Relaxed structures: P-4m2 InGaSb2(100) [zincblende (110)] on F-43m CdTe(110)

1 cell of InGaSb2(100) on 1 of CdTe(110), with [010] along [1-10]; the film is strained by +3.8% and +2.2% in the plane and −1.6% along its normal. The learned potential PET-MAD placed the film on the substrate, for up to three pairs of terminations. DFT then relaxed up to 6 Å on each side of the interface, with the rest of the substrate held and the rest of the film rigid, and the same atoms of each slab alone.

The interface (10 Cd, 5 Ga, 5 In, 10 Sb and 10 Te atoms), relaxed in r2SCAN+rVV10:
40
Lattice="4.6152 0 0 0 6.5269 0 0 0 56" pbc="T T F"
Te 4.613 5.041 6.512
Cd 2.304 3.733 7.319
Cd 4.614 6.459 8.932
Te 2.305 1.579 9.061
Cd 2.308 3.264 11.323
Te 0 4.895 11.323
Cd 0 0 13.631
Te 2.308 1.632 13.631
Cd 2.308 3.264 15.938
Te 0 4.895 15.938
Cd 0 0 18.246
Te 2.308 1.632 18.246
Cd 2.308 3.264 20.553
Te 0 4.895 20.553
Cd 0 0 22.861
Te 2.308 1.632 22.861
Te 4.6 4.883 25.135
Cd 2.292 3.254 25.183
Te 2.279 1.603 27.516
Cd 4.587 6.427 27.512
Sb 4.58 4.577 29.591
Ga 2.272 3.142 29.745
Sb 2.267 1.489 31.85
In 4.574 6.324 31.809
Ga 2.262 3.068 34.028
Sb 4.57 4.553 34.017
Sb 2.26 1.504 36.213
In 4.567 6.338 36.214
Ga 2.259 3.064 38.401
Sb 4.568 4.545 38.401
Sb 2.26 1.504 40.588
In 4.567 6.338 40.589
Ga 2.259 3.064 42.776
Sb 4.568 4.545 42.777
Sb 2.26 1.504 44.963
In 4.567 6.338 44.965
Sb 4.572 4.492 47.15
Ga 2.263 3.029 47.191
In 4.561 0.26 48.757
Sb 2.256 1.683 49.497

The strained slab of P-4m2 InGaSb2(100) [zincblende (110)] alone (5 Ga, 5 In and 10 Sb atoms), relaxed in r2SCAN+rVV10:
20
Lattice="4.6152 0 0 0 6.5269 0 0 0 33.6" pbc="T T F"
Sb 4.564 4.683 6.739
Ga 2.253 3.522 7.579
In 4.567 6.311 9.084
Sb 2.259 1.473 9.254
Ga 2.253 3.083 11.408
Sb 4.563 4.576 11.361
Sb 2.25 1.506 13.577
In 4.557 6.34 13.579
Ga 2.249 3.066 15.765
Sb 4.558 4.547 15.766
Sb 2.25 1.506 17.952
In 4.557 6.34 17.954
Ga 2.249 3.066 20.14
Sb 4.558 4.547 20.141
Sb 2.25 1.506 22.328
In 4.557 6.34 22.329
Sb 4.562 4.494 24.514
Ga 2.253 3.031 24.555
In 4.551 0.262 26.122
Sb 2.246 1.685 26.861

The interface (10 Cd, 5 Ga, 5 In, 10 Sb and 10 Te atoms), relaxed in r2SCAN+rVV10:
40
Lattice="4.6152 0 0 0 6.5269 0 0 0 57.6" pbc="T T F"
Te 4.613 5.041 7.208
Cd 2.304 3.733 8.015
Cd 4.614 6.459 9.629
Te 2.305 1.579 9.757
Cd 2.308 3.264 12.019
Te 0 4.895 12.019
Cd 0 0 14.327
Te 2.308 1.632 14.327
Cd 2.308 3.264 16.634
Te 0 4.895 16.634
Cd 0 0 18.942
Te 2.308 1.632 18.942
Cd 2.308 3.264 21.25
Te 0 4.895 21.25
Cd 0 0 23.557
Te 2.308 1.632 23.557
Cd 2.311 3.288 25.835
Te 0.001 4.907 25.871
Te 2.303 1.585 28.12
Cd 4.61 6.424 28.271
In 2.296 3.122 30.527
Sb 4.603 4.748 30.5
Sb 2.29 1.22 32.622
Ga 4.597 6.269 32.668
In 2.292 3.022 34.809
Sb 4.599 4.714 34.847
Sb 2.288 1.237 37.011
Ga 4.594 6.283 37.01
In 2.287 3.03 39.199
Sb 4.595 4.723 39.198
Sb 2.288 1.237 41.387
Ga 4.594 6.283 41.386
In 2.287 3.03 43.575
Sb 4.595 4.723 43.573
Sb 2.288 1.237 45.762
Ga 4.594 6.283 45.761
Sb 4.6 4.657 47.897
In 2.292 2.967 48.039
Ga 4.594 0.185 49.559
Sb 2.29 1.347 50.392

The strained slab of P-4m2 InGaSb2(100) [zincblende (110)] alone (5 Ga, 5 In and 10 Sb atoms), relaxed in r2SCAN+rVV10:
20
Lattice="4.6152 0 0 0 6.5269 0 0 0 33.6" pbc="T T F"
Sb 4.599 4.92 6.753
In 2.291 3.476 7.466
Sb 2.293 1.197 9.075
Ga 4.601 6.243 9.066
In 2.291 3.024 11.278
Sb 4.598 4.726 11.291
Sb 2.288 1.237 13.472
Ga 4.594 6.283 13.471
In 2.287 3.03 15.66
Sb 4.595 4.723 15.659
Sb 2.288 1.237 17.848
Ga 4.594 6.283 17.846
In 2.287 3.03 20.035
Sb 4.595 4.723 20.034
Sb 2.288 1.237 22.223
Ga 4.594 6.283 22.222
Sb 4.6 4.657 24.358
In 2.292 2.967 24.5
Ga 4.594 0.185 26.02
Sb 2.29 1.347 26.852
